Relaxed surfaces of Nb (P42/mnm)

Miller indices refer to the conventional cell with roughly a = 10.2 Å, c = 5.3 Å. A slab's termination, or an adsorbate's site, needn't be the most stable one. Unless it was free, the lattice is the bulk crystal's, which may come from another functional.

A (101) slab (Nb90), relaxed in r2SCAN with the first 30 atoms held:
90
Lattice="10.1854 0 0 0 11.5055 0 0 0 28.3683" pbc="T T F"
Nb 4 1.436 12.127
Nb 1.093 7.189 12.127
Nb 1.837 3.977 12.314
Nb 3.255 9.73 12.314
Nb 1.308 0.786 12.469
Nb 3.784 6.539 12.469
Nb 8.877 0.152 12.802
Nb 6.401 5.905 12.802
Nb 6.93 2.713 12.957
Nb 8.348 8.466 12.957
Nb 9.093 5.254 13.143
Nb 6.185 11.007 13.143
Nb 4.402 4.069 13.766
Nb 0.691 9.821 13.766
Nb 9.827 2.871 14.395
Nb 5.451 8.624 14.395
Nb 2.432 2.325 14.682
Nb 1.837 5.213 14.666
Nb 2.661 8.078 14.682
Nb 3.255 10.966 14.666
Nb 5.093 1.713 15.004
Nb 0 7.466 15.004
Nb 7.753 1.101 15.325
Nb 6.93 3.966 15.342
Nb 7.525 6.854 15.325
Nb 8.348 9.719 15.342
Nb 0.358 0.555 15.612
Nb 4.735 6.308 15.612
Nb 9.494 5.111 16.241
Nb 5.784 10.863 16.241
Nb 1.746 1.397 7.732
Nb 1.143 4.628 7.731
Nb 3.346 7.149 7.732
Nb 3.95 10.381 7.731
Nb 3.671 4.045 7.904
Nb 1.422 9.798 7.904
Nb 6.347 3.517 8.218
Nb 8.931 9.27 8.218
Nb 8.273 5.716 8.28
Nb 7.006 11.469 8.28
Nb 9.161 2.818 8.67
Nb 6.117 8.571 8.67
Nb 4.446 1.565 8.891
Nb 0.647 7.318 8.891
Nb 9.834 0.343 9.517
Nb 5.444 6.095 9.517
Nb 1.85 2.69 9.961
Nb 2.639 5.604 10.018
Nb 3.243 8.443 9.961
Nb 2.454 11.356 10.018
Nb 0 4.979 10.338
Nb 5.092 10.731 10.338
Nb 6.926 1.487 10.508
Nb 8.352 7.24 10.508
Nb 7.517 4.362 10.639
Nb 7.762 10.115 10.639
Nb 4.713 3.792 10.833
Nb 0.38 9.545 10.833
Nb 9.501 2.579 11.516
Nb 5.777 8.332 11.516
Nb 4.035 3.94 16.942
Nb 1.057 9.692 16.942
Nb 3.228 0.657 17.106
Nb 1.865 6.41 17.106
Nb 1.343 3.254 17.244
Nb 3.749 9.007 17.244
Nb 8.882 2.63 17.551
Nb 6.397 8.383 17.551
Nb 6.969 5.184 17.731
Nb 8.309 10.937 17.731
Nb 6.158 2.027 17.865
Nb 9.12 7.779 17.865
Nb 0.677 0.698 18.55
Nb 4.416 6.451 18.55
Nb 9.846 5.26 18.982
Nb 5.432 11.013 18.982
Nb 3.398 2.139 19.276
Nb 1.695 7.892 19.276
Nb 2.369 4.844 19.574
Nb 2.724 10.597 19.574
Nb 5.199 4.135 19.898
Nb 10.079 9.888 19.898
Nb 8.181 0.894 19.956
Nb 7.098 6.646 19.956
Nb 0.512 2.807 20.07
Nb 7.749 3.601 20.095
Nb 4.581 8.56 20.07
Nb 7.529 9.354 20.095
Nb 5.76 1.567 20.754
Nb 9.518 7.32 20.754

A (311) slab (Nb120), relaxed in r2SCAN with the first 47 atoms held:
120
Lattice="11.5055 0 0 4.0395 17.4844 0 0 0 25.9037" pbc="T T F"
Nb 1.934 7.987 10.954
Nb 6.251 10.675 11.096
Nb 4.651 13.362 11.093
Nb 10.404 13.229 11.279
Nb 4.264 3.618 11.388
Nb 14.618 15.816 11.469
Nb 9.515 16.219 11.493
Nb 7.859 0.18 11.625
Nb 8.781 6.355 11.605
Nb 3.264 0.884 11.688
Nb 10.175 1.587 11.752
Nb 13.292 12.896 11.772
Nb 1.052 3.032 11.884
Nb 7.456 3.436 11.908
Nb 6.304 15.634 11.989
Nb 11.669 6.022 12.098
Nb 5.916 5.889 12.284
Nb 4.316 8.576 12.28
Nb 8.634 11.265 12.423
Nb 10.72 8.728 12.655
Nb 3.028 5.529 12.758
Nb 13.19 10.142 12.909
Nb 5.619 1.487 12.971
Nb 7.528 8.294 12.995
Nb 4.039 11.551 13.068
Nb 12.056 14.808 13.142
Nb 9.926 4.131 13.165
Nb 6.395 12.959 13.227
Nb 1.011 0.088 13.379
Nb 8.865 14.373 13.482
Nb 10.95 11.837 13.714
Nb 3.762 14.526 13.856
Nb 13.668 17.212 13.852
Nb 7.915 17.079 14.038
Nb 1.775 7.468 14.147
Nb 8.089 2.182 14.229
Nb 2.987 2.585 14.252
Nb 5.37 4.031 14.384
Nb 12.281 4.734 14.448
Nb 6.293 10.206 14.365
Nb 7.686 5.437 14.511
Nb 10.803 16.746 14.531
Nb 10.069 6.882 14.644
Nb 11.281 2 14.749
Nb 4.967 7.286 14.667
Nb 9.18 9.873 14.858
Nb 13.333 12.426 15.04
Nb 9.064 4.133 7.607
Nb 6.337 2.638 7.759
Nb 11.119 5.236 7.762
Nb 7.457 13.789 7.794
Nb 5.78 6.786 7.939
Nb 10.354 9.487 8.126
Nb 2.318 7.075 8.212
Nb 7.215 9.588 8.298
Nb 4.185 4.137 8.447
Nb 13.099 9.576 8.367
Nb 8.704 6.838 8.587
Nb 5.674 12.131 8.779
Nb 9.713 14.488 8.818
Nb 10.855 17.119 8.866
Nb 11.393 2.473 8.954
Nb 12.056 12.279 8.965
Nb 4.387 9.011 9.135
Nb 14.388 13.763 9.053
Nb 5.308 15.145 9.125
Nb 2.69 2.128 9.232
Nb 8.811 11.684 9.247
Nb 13.934 17.162 9.241
Nb 7.687 16.424 9.337
Nb 8.457 2.06 9.391
Nb 6.854 4.731 9.617
Nb 11.148 7.378 9.666
Nb 1.642 4.876 9.812
Nb 5.575 1.672 10.023
Nb 4.166 6.278 10.154
Nb 12.122 15.113 10.172
Nb 0.939 0.299 10.337
Nb 10.052 4.381 10.299
Nb 3.061 10.918 10.337
Nb 6.556 7.722 10.359
Nb 8.883 9.124 10.473
Nb 11.449 10.467 10.694
Nb 7.596 13.661 10.684
Nb 3.415 9.786 15.014
Nb 6.186 15.016 15.237
Nb 11.982 9.446 15.443
Nb 8.143 12.614 15.429
Nb 10.703 13.982 15.628
Nb 13.068 15.354 15.715
Nb 3.115 5.308 15.801
Nb 5.032 12.178 15.814
Nb 5.524 1.327 15.862
Nb 3.981 16.814 15.948
Nb 7.444 7.984 15.965
Nb 9.922 4.002 16.09
Nb 2.389 0.716 16.276
Nb 8.822 0.789 16.447
Nb 8.481 15.686 16.464
Nb 7.219 3.474 16.792
Nb 5.753 5.746 16.844
Nb 11.894 6.671 16.8
Nb 1.328 3.446 16.873
Nb 10.781 11.424 16.888
Nb 4.247 3.135 17.022
Nb 2.766 7.97 16.97
Nb 3.732 14.104 17.014
Nb 5.177 9.359 17.081
Nb 8.749 5.982 17.245
Nb 7.505 10.812 17.177
Nb 9.872 8.615 17.302
Nb 13.89 10.952 17.377
Nb 10.972 16.178 17.526
Nb 11.334 1.608 17.609
Nb 6.52 13.493 17.794
Nb 12.368 13.598 17.825
Nb 5.871 16.075 17.892
Nb 9.264 13.605 18.016
Nb 13.925 16.181 18.168
Nb 12.124 9.307 18.345

A (310) slab (Nb120), relaxed in r2SCAN:
120
Lattice="5.351 0 0 0 32.2092 0 0 0 27.5154" pbc="T T F"
Nb 2.676 31.175 7.497
Nb 0 0.121 7.711
Nb 0 29.715 7.833
Nb 0 23.991 8.017
Nb 1.219 26.618 8.075
Nb 4.132 26.618 8.075
Nb 2.676 16.837 8.305
Nb 1.218 21.399 8.371
Nb 4.133 21.399 8.371
Nb 2.676 6.63 8.452
Nb 2.676 11.605 8.546
Nb 2.676 1.366 8.571
Nb 0 18.285 8.588
Nb 0 12.833 8.738
Nb 0 15.638 8.659
Nb 2.676 28.986 8.85
Nb 0 10.298 8.962
Nb 2.676 24.064 9.231
Nb 0 7.134 9.388
Nb 2.676 19.119 9.396
Nb 0 1.703 9.7
Nb 2.676 14.32 9.681
Nb 2.676 9.376 9.762
Nb 1.409 4.43 9.878
Nb 3.942 4.43 9.878
Nb 1.339 31.267 10.183
Nb 4.012 31.267 10.183
Nb 0 28.323 10.346
Nb 2.676 26.698 10.512
Nb 0 25.449 10.564
Nb 0 22.766 10.728
Nb 0 19.933 10.849
Nb 2.676 21.59 10.802
Nb 1.325 16.975 11.019
Nb 4.026 16.975 11.019
Nb 2.676 6.968 11.079
Nb 0 14.384 11.12
Nb 1.334 11.789 11.237
Nb 4.017 11.789 11.237
Nb 2.676 1.777 11.324
Nb 0 8.923 11.447
Nb 2.676 29.124 11.733
Nb 0 6.016 11.907
Nb 0 3.21 12.046
Nb 2.676 24.21 11.986
Nb 2.676 19.294 12.23
Nb 0 0.527 12.33
Nb 2.676 14.428 12.41
Nb 2.676 9.503 12.555
Nb 2.676 4.597 12.729
Nb 0 29.835 12.653
Nb 2.676 31.724 12.977
Nb 1.348 26.858 13.116
Nb 4.003 26.858 13.116
Nb 0 24.215 13.152
Nb 1.33 21.604 13.446
Nb 4.021 21.604 13.446
Nb 0 18.598 13.608
Nb 0 15.808 13.727
Nb 2.676 17.028 13.66
Nb 0 13.18 13.789
Nb 0 10.39 13.908
Nb 2.676 11.96 13.856
Nb 1.33 7.384 14.07
Nb 4.021 7.384 14.07
Nb 1.348 2.13 14.399
Nb 4.003 2.13 14.399
Nb 0 4.773 14.364
Nb 2.676 29.474 14.538
Nb 2.676 24.391 14.786
Nb 0 31.362 14.862
Nb 2.676 19.485 14.961
Nb 2.676 14.561 15.106
Nb 0 28.461 15.185
Nb 2.676 9.694 15.286
Nb 2.676 4.778 15.53
Nb 0 25.778 15.469
Nb 0 22.973 15.609
Nb 2.676 32.074 15.782
Nb 0 20.065 16.068
Nb 2.676 27.211 16.191
Nb 1.334 17.2 16.278
Nb 4.017 17.2 16.278
Nb 0 14.604 16.395
Nb 2.676 22.02 16.436
Nb 1.325 12.013 16.496
Nb 4.026 12.013 16.496
Nb 2.676 7.398 16.714
Nb 0 9.055 16.666
Nb 0 6.222 16.788
Nb 2.676 2.29 17.004
Nb 0 3.539 16.952
Nb 0 0.665 17.17
Nb 1.339 29.93 17.332
Nb 4.012 29.93 17.332
Nb 1.409 24.558 17.638
Nb 3.942 24.558 17.638
Nb 2.676 14.669 17.834
Nb 2.676 19.612 17.753
Nb 0 27.286 17.816
Nb 2.676 9.869 18.12
Nb 0 21.854 18.127
Nb 2.676 4.925 18.284
Nb 0 18.691 18.553
Nb 2.676 0.003 18.666
Nb 0 16.156 18.777
Nb 0 10.704 18.928
Nb 0 13.35 18.856
Nb 2.676 27.622 18.944
Nb 2.676 17.383 18.969
Nb 1.218 7.589 19.144
Nb 4.133 7.589 19.144
Nb 2.676 22.359 19.063
Nb 2.676 12.152 19.211
Nb 1.219 2.37 19.44
Nb 4.132 2.37 19.44
Nb 0 4.997 19.498
Nb 0 31.483 19.682
Nb 0 28.868 19.804
Nb 2.676 30.023 20.018

A (110) slab (Nb60), relaxed in r2SCAN:
60
Lattice="5.351 0 0 0 14.4044 0 0 0 27.8404" pbc="T T F"
Nb 0 2.603 7.646
Nb 0 11.801 7.646
Nb 2.676 1.391 7.864
Nb 1.528 7.202 7.926
Nb 3.823 7.202 7.926
Nb 2.676 13.014 7.864
Nb 2.676 4.062 7.973
Nb 2.676 10.343 7.973
Nb 0 0 8.877
Nb 0 4.807 8.869
Nb 0 9.598 8.869
Nb 2.676 0 10.304
Nb 1.331 2.57 10.333
Nb 4.02 2.57 10.333
Nb 2.676 5.597 10.297
Nb 0 7.202 10.286
Nb 2.676 8.808 10.297
Nb 1.331 11.834 10.333
Nb 4.02 11.834 10.333
Nb 0 4.825 11.719
Nb 0 9.58 11.719
Nb 0 0 11.847
Nb 2.676 1.379 12.717
Nb 2.676 4.265 12.73
Nb 2.676 10.14 12.73
Nb 2.676 13.025 12.717
Nb 1.35 7.202 12.84
Nb 4.001 7.202 12.84
Nb 0 2.414 13.266
Nb 0 11.99 13.266
Nb 0 4.788 14.575
Nb 0 9.616 14.575
Nb 1.35 0 15.001
Nb 4.001 0 15.001
Nb 2.676 2.937 15.111
Nb 2.676 5.823 15.124
Nb 2.676 8.581 15.124
Nb 2.676 11.467 15.111
Nb 0 7.202 15.994
Nb 0 2.378 16.121
Nb 0 12.027 16.121
Nb 2.676 1.605 17.543
Nb 1.331 4.632 17.508
Nb 4.02 4.632 17.508
Nb 2.676 7.202 17.537
Nb 1.331 9.772 17.508
Nb 4.02 9.772 17.508
Nb 2.676 12.799 17.543
Nb 0 0 17.554
Nb 0 2.396 18.972
Nb 0 7.202 18.963
Nb 0 12.009 18.972
Nb 1.528 0 19.915
Nb 3.823 0 19.915
Nb 2.676 3.141 19.868
Nb 2.676 11.264 19.868
Nb 2.676 5.812 19.976
Nb 2.676 8.593 19.976
Nb 0 4.599 20.195
Nb 0 9.806 20.195

A (301) slab (Nb120), relaxed in r2SCAN:
120
Lattice="10.1854 0 0 0 19.0117 0 0 0 25.6427" pbc="T T F"
Nb 5.75 5.695 7.671
Nb 5.948 8.22 7.741
Nb 9.528 15.201 7.671
Nb 9.33 17.726 7.741
Nb 6.406 1.937 7.779
Nb 8.872 11.443 7.779
Nb 8.485 6.624 7.953
Nb 6.793 16.13 7.953
Nb 2.641 4.99 8.06
Nb 3.438 9.156 8.14
Nb 2.452 14.496 8.06
Nb 1.654 18.662 8.14
Nb 8.999 1.598 8.234
Nb 6.279 11.104 8.234
Nb 0.194 4.585 8.359
Nb 4.899 14.091 8.359
Nb 4.349 0.958 9.044
Nb 7.669 4.175 9.047
Nb 0.744 10.463 9.044
Nb 7.609 13.681 9.047
Nb 1.072 7.319 9.159
Nb 8.327 8.838 9.197
Nb 4.021 16.824 9.159
Nb 6.951 18.343 9.197
Nb 1.825 2.31 9.314
Nb 3.268 11.816 9.314
Nb 4.811 3.863 9.53
Nb 0.282 13.369 9.53
Nb 3.844 6.944 9.686
Nb 1.249 16.45 9.686
Nb 9.768 0.159 10.283
Nb 6.519 6.629 10.271
Nb 5.51 9.665 10.283
Nb 8.759 16.135 10.271
Nb 6.9 1.655 10.602
Nb 8.378 11.161 10.602
Nb 9.57 3.105 10.687
Nb 5.708 12.611 10.687
Nb 1.932 4.625 10.778
Nb 9.259 6.165 10.848
Nb 2.66 9.42 10.79
Nb 3.16 14.131 10.778
Nb 6.019 15.671 10.848
Nb 2.433 18.925 10.79
Nb 0.056 9.041 11.4
Nb 5.036 18.547 11.4
Nb 4.027 2.387 11.862
Nb 7.023 3.925 11.927
Nb 1.066 11.893 11.862
Nb 8.255 13.43 11.927
Nb 4.514 5.475 11.986
Nb 7.615 8.667 12.031
Nb 0.578 14.981 11.986
Nb 7.663 18.173 12.031
Nb 1.959 6.927 12.221
Nb 3.133 16.433 12.221
Nb 1.291 1.975 12.488
Nb 4.809 8.367 12.522
Nb 3.802 11.481 12.488
Nb 0.283 17.873 12.522
Nb 9.902 4.719 13.121
Nb 5.376 14.224 13.121
Nb 8.895 1.605 13.155
Nb 6.383 11.111 13.155
Nb 7.052 6.158 13.421
Nb 8.226 15.664 13.421
Nb 2.522 4.418 13.612
Nb 2.57 13.924 13.612
Nb 9.607 7.611 13.657
Nb 1.931 9.161 13.716
Nb 5.671 17.117 13.657
Nb 3.162 18.667 13.716
Nb 6.158 1.192 13.781
Nb 9.12 10.698 13.781
Nb 5.149 4.045 14.242
Nb 10.129 13.551 14.242
Nb 4.166 6.921 14.794
Nb 0.926 16.427 14.794
Nb 7.752 3.666 14.853
Nb 7.025 8.46 14.865
Nb 7.526 13.172 14.853
Nb 8.253 17.966 14.865
Nb 0.616 0.474 14.956
Nb 3.286 1.925 15.04
Nb 4.477 9.98 14.956
Nb 1.807 11.431 15.04
Nb 0.417 3.42 15.36
Nb 1.426 6.456 15.372
Nb 4.676 12.926 15.36
Nb 3.667 15.962 15.372
Nb 8.937 6.142 15.956
Nb 6.341 15.648 15.956
Nb 9.904 9.223 16.112
Nb 5.374 18.729 16.112
Nb 8.361 1.27 16.329
Nb 6.918 10.776 16.329
Nb 3.235 4.248 16.446
Nb 1.858 13.754 16.446
Nb 6.164 5.767 16.484
Nb 9.114 15.273 16.484
Nb 5.837 2.622 16.598
Nb 2.577 8.91 16.596
Nb 9.441 12.128 16.598
Nb 2.516 18.416 16.596
Nb 5.286 8.501 17.284
Nb 9.992 18.007 17.284
Nb 1.186 1.982 17.409
Nb 3.907 11.488 17.409
Nb 8.531 3.93 17.503
Nb 6.747 13.436 17.503
Nb 7.733 8.096 17.582
Nb 7.545 17.602 17.582
Nb 3.392 6.461 17.69
Nb 1.701 15.967 17.69
Nb 3.779 1.643 17.864
Nb 0.855 4.866 17.901
Nb 1.313 11.149 17.864
Nb 4.237 14.372 17.901
Nb 0.657 7.39 17.971
Nb 4.435 16.896 17.971

A (111) slab (Nb90), relaxed in r2SCAN with the first 30 atoms held:
90
Lattice="11.5055 0 0 2.4887 11.2331 0 0 0 27.0678" pbc="T T F"
Nb 10.028 2.146 11.685
Nb 4.264 9.326 11.685
Nb 12.558 10.08 11.83
Nb 7.14 2.692 11.921
Nb 4.173 6.389 11.921
Nb 3.131 0.727 12.017
Nb 1.387 2.899 12.017
Nb 11.123 5.172 12.049
Nb 7.456 9.741 12.049
Nb 4.275 3.432 12.283
Nb 6.528 5.24 12.752
Nb 8.781 7.049 13.22
Nb 5.601 0.74 13.454
Nb 1.934 5.308 13.454
Nb 11.669 7.581 13.486
Nb 9.926 9.753 13.486
Nb 8.884 4.092 13.582
Nb 5.916 7.788 13.582
Nb 0.498 0.4 13.673
Nb 8.792 1.154 13.818
Nb 3.028 8.334 13.818
Nb 3.039 2.44 14.416
Nb 11.353 2.985 14.498
Nb 5.37 10.439 14.498
Nb 6.251 3.036 14.899
Nb 4.316 5.446 14.899
Nb 12.281 9.858 14.899
Nb 10.72 5.498 15.3
Nb 7.686 9.277 15.3
Nb 7.528 6.043 15.383
Nb 4.336 0.446 7.601
Nb 1.374 4.136 7.601
Nb 5.578 2.726 7.663
Nb 3.868 4.857 7.663
Nb 9.474 4.372 7.784
Nb 6.318 8.304 7.784
Nb 1.266 1.017 7.937
Nb 7.172 0.394 7.975
Nb 1.936 6.917 7.975
Nb 6.864 5.51 8.149
Nb 8.968 7.199 8.265
Nb 11.421 9.167 9.02
Nb 9.905 0.546 9.103
Nb 2.676 9.553 9.103
Nb 11.227 6.129 9.25
Nb 8.413 9.636 9.25
Nb 7.953 2.702 9.29
Nb 4.358 7.181 9.29
Nb 3.013 2.418 9.352
Nb 11.288 3.269 9.511
Nb 5.633 10.313 9.511
Nb 5.478 4.397 10.055
Nb 5.382 1.183 10.234
Nb 2.319 4.999 10.234
Nb 0.749 0.601 10.551
Nb 8.751 5.069 10.581
Nb 6.842 7.448 10.581
Nb 7.706 0.024 10.974
Nb 1.69 7.518 10.974
Nb 10.024 8.046 11.06
Nb 7.524 0.146 16.012
Nb 1.77 7.314 16.012
Nb 10.073 8.086 16.155
Nb 4.653 0.648 16.266
Nb 10.379 0.916 16.262
Nb 1.639 4.403 16.266
Nb 3.14 9.935 16.262
Nb 8.642 3.229 16.356
Nb 5.022 7.739 16.356
Nb 1.74 1.397 16.493
Nb 4.048 3.25 16.893
Nb 6.292 5.051 17.482
Nb 10.944 3.217 17.779
Nb 11.986 9.621 17.751
Nb 5.508 9.989 17.779
Nb 9.258 5.714 17.86
Nb 7.581 7.803 17.86
Nb 6.393 2.001 17.959
Nb 3.337 5.809 17.959
Nb 11.845 6.408 18.138
Nb 8.818 10.179 18.138
Nb 8.964 1.013 18.633
Nb 2.928 8.533 18.633
Nb 0.482 0.387 18.651
Nb 3.54 1.2 18.935
Nb 1.937 3.197 18.935
Nb 8.213 3.505 19.154
Nb 5.198 7.26 19.154
Nb 10.167 8.161 19.195
Nb 4.849 3.892 19.411

A (221) slab (Nb120), relaxed in r2SCAN with the first 41 atoms held:
120
Lattice="14.4044 0 0 7.2022 12.8998 0 0 0 26.8897" pbc="T T F"
Nb 12.034 8.101 11.613
Nb 16.774 8.101 11.613
Nb 7.202 8.016 11.739
Nb 14.404 6.31 11.861
Nb 7.202 2.987 12.041
Nb 7.202 11.098 11.951
Nb 12.859 11.098 11.951
Nb 15.95 11.098 11.951
Nb 14.404 1.281 12.163
Nb 4.832 1.196 12.29
Nb 9.572 1.196 12.29
Nb 9.801 12.216 12.703
Nb 19.008 12.216 12.703
Nb 4.273 3.991 12.929
Nb 10.131 3.991 12.929
Nb 4.779 7.243 12.887
Nb 9.625 7.243 12.887
Nb 13.012 3.961 12.972
Nb 15.797 3.961 12.972
Nb 7.202 0.418 13.445
Nb 14.404 8.546 13.365
Nb 7.202 5.191 13.525
Nb 5.81 9.775 13.917
Nb 8.595 9.775 13.917
Nb 11.981 6.493 14.002
Nb 16.827 6.493 14.002
Nb 11.475 9.746 13.961
Nb 17.333 9.746 13.961
Nb 2.598 1.52 14.187
Nb 11.806 1.52 14.187
Nb 12.034 12.541 14.6
Nb 16.774 12.541 14.6
Nb 7.202 12.455 14.727
Nb 14.404 10.75 14.848
Nb 5.657 2.638 14.939
Nb 8.748 2.638 14.939
Nb 14.404 2.638 14.939
Nb 7.202 7.426 15.029
Nb 14.404 5.72 15.15
Nb 4.832 5.635 15.277
Nb 9.572 5.635 15.277
Nb 14.404 4.571 7.541
Nb 7.202 12.105 7.846
Nb 6.042 1.085 7.983
Nb 8.362 1.085 7.983
Nb 2.83 0.912 8.292
Nb 11.574 0.912 8.292
Nb 2.241 3.705 8.442
Nb 12.164 3.705 8.442
Nb 4.623 5.207 8.442
Nb 9.781 5.207 8.442
Nb 9.82 10.47 8.387
Nb 18.989 10.47 8.387
Nb 14.404 1.872 8.886
Nb 7.202 6.73 8.864
Nb 7.202 3.639 9.014
Nb 12.926 6.433 9.139
Nb 15.882 6.433 9.139
Nb 12.026 9.55 9.181
Nb 16.783 9.55 9.181
Nb 14.404 11.354 9.159
Nb 7.202 9.678 9.415
Nb 4.631 7.688 9.671
Nb 9.774 7.688 9.671
Nb 4.78 2.772 9.92
Nb 9.624 2.772 9.92
Nb 11.587 12.418 9.906
Nb 17.221 12.418 9.906
Nb 8.649 12.373 10.049
Nb 20.16 12.373 10.049
Nb 14.404 4.038 10.421
Nb 14.404 8.896 10.378
Nb 7.202 0.693 10.58
Nb 11.5 5.234 10.923
Nb 17.308 5.234 10.923
Nb 5.822 5.381 10.942
Nb 8.583 5.381 10.942
Nb 2.409 2.116 10.956
Nb 11.995 2.116 10.956
Nb 9.838 9.911 11.214
Nb 18.97 9.911 11.214
Nb 2.628 3.817 15.673
Nb 11.777 3.817 15.673
Nb 9.614 11.613 15.909
Nb 19.195 11.613 15.909
Nb 13.022 8.331 15.978
Nb 15.787 8.331 15.978
Nb 10.098 8.491 15.953
Nb 18.711 8.491 15.953
Nb 7.202 0.144 16.295
Nb 7.202 4.855 16.51
Nb 7.202 9.665 16.518
Nb 1.465 1.349 16.85
Nb 12.94 1.349 16.85
Nb 4.362 1.288 17.014
Nb 10.042 1.288 17.014
Nb 11.973 10.937 16.956
Nb 16.836 10.937 16.956
Nb 11.791 6.042 17.238
Nb 17.017 6.042 17.238
Nb 14.404 4.021 17.476
Nb 7.202 2.355 17.727
Nb 4.835 4.14 17.702
Nb 9.569 4.14 17.702
Nb 5.697 7.213 17.726
Nb 8.707 7.213 17.726
Nb 14.404 10.121 17.867
Nb 7.202 11.904 17.854
Nb 14.404 6.915 17.99
Nb 11.674 8.647 18.442
Nb 17.134 8.647 18.442
Nb 9.333 9.95 18.447
Nb 19.475 9.95 18.447
Nb 2.626 3.218 18.488
Nb 11.779 3.218 18.488
Nb 10.044 12.529 18.606
Nb 18.765 12.529 18.606
Nb 13.252 12.644 18.909
Nb 15.557 12.644 18.909
Nb 14.404 1.384 19.055

A (211) slab (Nb90), relaxed in r2SCAN with the first 36 atoms held:
90
Lattice="11.5055 0 0 -4.9774 13.9105 0 0 0 25.4294" pbc="T T F"
Nb 4.275 8.028 10.82
Nb 1.703 3.768 10.859
Nb 10.017 3.275 11.105
Nb -0.383 6.3 11.134
Nb 5.601 10.95 11.102
Nb 0.498 11.341 11.206
Nb 4.173 5.104 11.388
Nb -2.713 10.668 11.576
Nb 2.881 12.731 11.622
Nb 6.528 6.453 11.824
Nb -1.713 13.408 11.824
Nb 10.175 0.174 12.025
Nb 4.264 2.237 12.071
Nb -2.622 7.802 12.259
Nb 1.052 1.565 12.442
Nb 7.456 1.955 12.545
Nb 1.934 6.605 12.513
Nb 3.039 9.63 12.542
Nb 8.781 4.877 12.827
Nb -0.152 9.137 12.789
Nb 0.164 4.453 13.245
Nb 6.251 9.212 13.186
Nb 0.642 13.745 13.2
Nb -3.966 12.293 13.323
Nb 5.916 4.286 13.4
Nb 4.651 11.846 13.715
Nb 3.028 3.839 13.793
Nb 9.926 2.387 13.915
Nb 4.316 6.92 13.93
Nb -1.101 11.679 13.871
Nb -0.786 6.994 14.327
Nb 1.786 11.255 14.288
Nb 8.089 0.266 14.571
Nb 7.528 6.502 14.574
Nb -2.871 9.527 14.603
Nb 2.987 0.657 14.674
Nb 4.483 0.704 7.699
Nb 6.591 1.703 7.867
Nb 2 3.196 8.026
Nb -3.654 13.723 7.956
Nb 3.193 8.121 8.118
Nb 0.514 10.245 8.326
Nb 0.066 7.15 8.371
Nb 5.325 9.332 8.388
Nb 8.727 3.531 8.549
Nb 1.629 12.689 8.612
Nb -0.281 4.538 8.716
Nb -3.829 10.89 8.764
Nb 5.065 12.674 9.043
Nb 4.401 3.417 9.086
Nb 5.678 6.189 9.058
Nb -1.362 12.27 9.201
Nb -0.191 1.692 9.417
Nb 2.414 5.919 9.399
Nb 3.104 10.638 9.68
Nb 8.408 1.043 9.796
Nb 2.725 1.235 9.803
Nb 8.772 5.984 9.83
Nb -1.365 9.063 9.849
Nb 7.152 8.561 10.166
Nb 5.608 0.579 10.371
Nb 1.421 8.55 10.374
Nb 6.804 3.691 10.485
Nb -4.067 13.055 10.515
Nb 1.821 8.359 14.879
Nb 5.396 2.035 15.035
Nb 6.272 13.884 15.078
Nb 4.167 9.678 15.349
Nb 0.773 2.715 15.405
Nb 7.728 3.379 15.464
Nb 1.821 5.583 15.508
Nb -1.425 4.897 15.817
Nb 6.481 11.032 15.842
Nb -0.424 9.815 15.891
Nb 5.101 5.043 15.957
Nb 0.468 12.958 15.988
Nb 6.18 8.031 16.238
Nb -2.591 12.263 16.198
Nb 3.749 12.468 16.42
Nb 9.672 1.833 16.648
Nb 3.126 3.107 16.707
Nb -2.378 7.755 16.737
Nb 3.577 7.215 16.835
Nb 0.239 7.142 16.997
Nb 1.878 10.382 16.973
Nb 1.312 0.614 17.105
Nb 7.12 0.886 17.292
Nb 7.757 5.726 17.258
Nb 4.112 0.879 17.452
Nb 5.964 3.112 17.689
